Relaxed structures: Si0.25Ge0.75/Si on Si0.5Ge0.5(110)

Each layer is strained to the substrate's lattice, and an alloy is one quasirandom cell.

A superlattice of the two layers (Ge48Si80), relaxed in r2SCAN:
128
Lattice="7.8362 0 0 0 11.082 0 0 0 31.0832" pbc="T T T"
Ge 3.915 0.024 0.941
Ge 5.872 4.188 0.946
Si -0.001 5.563 0.949
Ge 1.966 9.662 0.949
Ge 0.003 0.015 0.96
Ge 1.964 4.183 0.964
Si 3.919 5.585 0.993
Ge 5.87 9.665 0.975
Ge 7.832 6.892 2.938
Ge 3.921 1.377 2.959
Ge 7.835 1.386 2.97
Ge 1.965 2.814 2.998
Ge 5.874 2.801 2.956
Si 3.921 6.869 2.978
Ge 1.991 8.279 2.957
Ge 5.844 8.295 3.003
Si 3.902 5.547 4.938
Ge 1.962 9.683 4.948
Si 1.99 4.187 4.956
Ge 5.846 4.155 4.975
Ge 0.019 5.526 4.955
Si 5.873 9.65 4.982
Ge 3.956 11.066 4.957
Ge 7.799 11.061 4.955
Ge 3.946 1.41 6.933
Ge 7.81 1.416 6.93
Ge 1.968 2.818 6.912
Si 5.87 2.801 6.943
Ge 3.945 6.9 6.93
Ge 1.964 8.301 6.94
Si 5.871 8.314 6.919
Ge 7.808 6.922 6.955
Ge 3.924 0.016 8.919
Ge 7.831 0.009 8.922
Ge 1.964 4.209 8.925
Ge 5.873 4.181 8.901
Si 3.93 5.573 8.936
Si 7.825 5.552 8.914
Ge 1.967 9.687 8.926
Ge 5.87 9.658 8.904
Ge 3.924 1.384 10.921
Ge 7.833 1.389 10.923
Ge 1.964 2.814 10.941
Ge 5.875 2.802 10.913
Si 3.924 6.871 10.907
Ge 7.83 6.891 10.889
Ge 1.99 8.274 10.909
Ge 5.846 8.291 10.937
Si 1.991 4.182 12.905
Ge 5.845 4.155 12.934
Ge 0.02 5.53 12.908
Si 3.901 5.553 12.869
Ge 1.963 9.678 12.902
Si 5.873 9.65 12.915
Ge 3.954 11.068 12.912
Ge 7.8 11.06 12.903
Ge 3.945 1.384 14.913
Ge 7.81 1.393 14.894
Ge 1.967 2.813 14.869
Si 5.871 2.797 14.909
Ge 3.945 6.906 14.86
Ge 7.809 6.93 14.906
Ge 1.964 8.327 14.918
Si 5.871 8.339 14.871
Si 1.959 4.188 16.834
Si 5.877 4.159 16.83
Si 3.927 5.518 16.826
Si 7.826 5.519 16.845
Si 5.875 9.7 16.807
Si 7.829 11.064 16.837
Si 1.96 9.731 16.851
Si 3.925 11.06 16.851
Si 3.92 1.397 18.73
Si 7.834 1.395 18.725
Si 1.958 2.758 18.714
Si 5.877 2.754 18.725
Si 3.92 6.939 18.713
Si 7.834 6.937 18.727
Si 1.958 8.299 18.724
Si 5.878 8.298 18.711
Si 1.959 4.163 20.616
Si 5.877 4.166 20.618
Si 0 5.53 20.623
Si 3.917 5.531 20.615
Si 1.959 9.703 20.624
Si 5.876 9.706 20.612
Si 0.001 11.07 20.622
Si 3.916 11.07 20.624
Si 0 1.395 22.52
Si 3.918 1.395 22.521
Si 1.959 2.761 22.518
Si 5.876 2.761 22.518
Si 0 6.934 22.523
Si 3.918 6.933 22.52
Si 1.959 8.298 22.522
Si 5.877 8.3 22.515
Si 1.959 4.164 24.42
Si 5.877 4.164 24.418
Si 3.918 5.531 24.426
Si 7.835 5.53 24.423
Si 1.959 9.705 24.418
Si 5.876 9.704 24.417
Si 0 11.07 24.418
Si 3.918 11.07 24.417
Si 0 1.391 26.318
Si 3.918 1.39 26.316
Si 1.959 2.756 26.318
Si 5.877 2.756 26.314
Si 0 6.938 26.322
Si 3.918 6.937 26.33
Si 1.959 8.303 26.318
Si 5.877 8.303 26.322
Si 1.958 4.168 28.212
Si 5.878 4.168 28.207
Si -0.001 5.525 28.216
Si 3.918 5.524 28.23
Si 1.958 9.707 28.216
Si 5.877 9.707 28.225
Si 0 11.07 28.221
Si 3.918 11.068 28.215
Si 0 1.417 30.099
Si 3.918 1.421 30.086
Si 1.96 2.764 30.104
Si 5.876 2.762 30.095
Si 0 6.929 30.114
Si 3.918 6.93 30.133
Si 1.959 8.273 30.089
Si 5.877 8.275 30.106
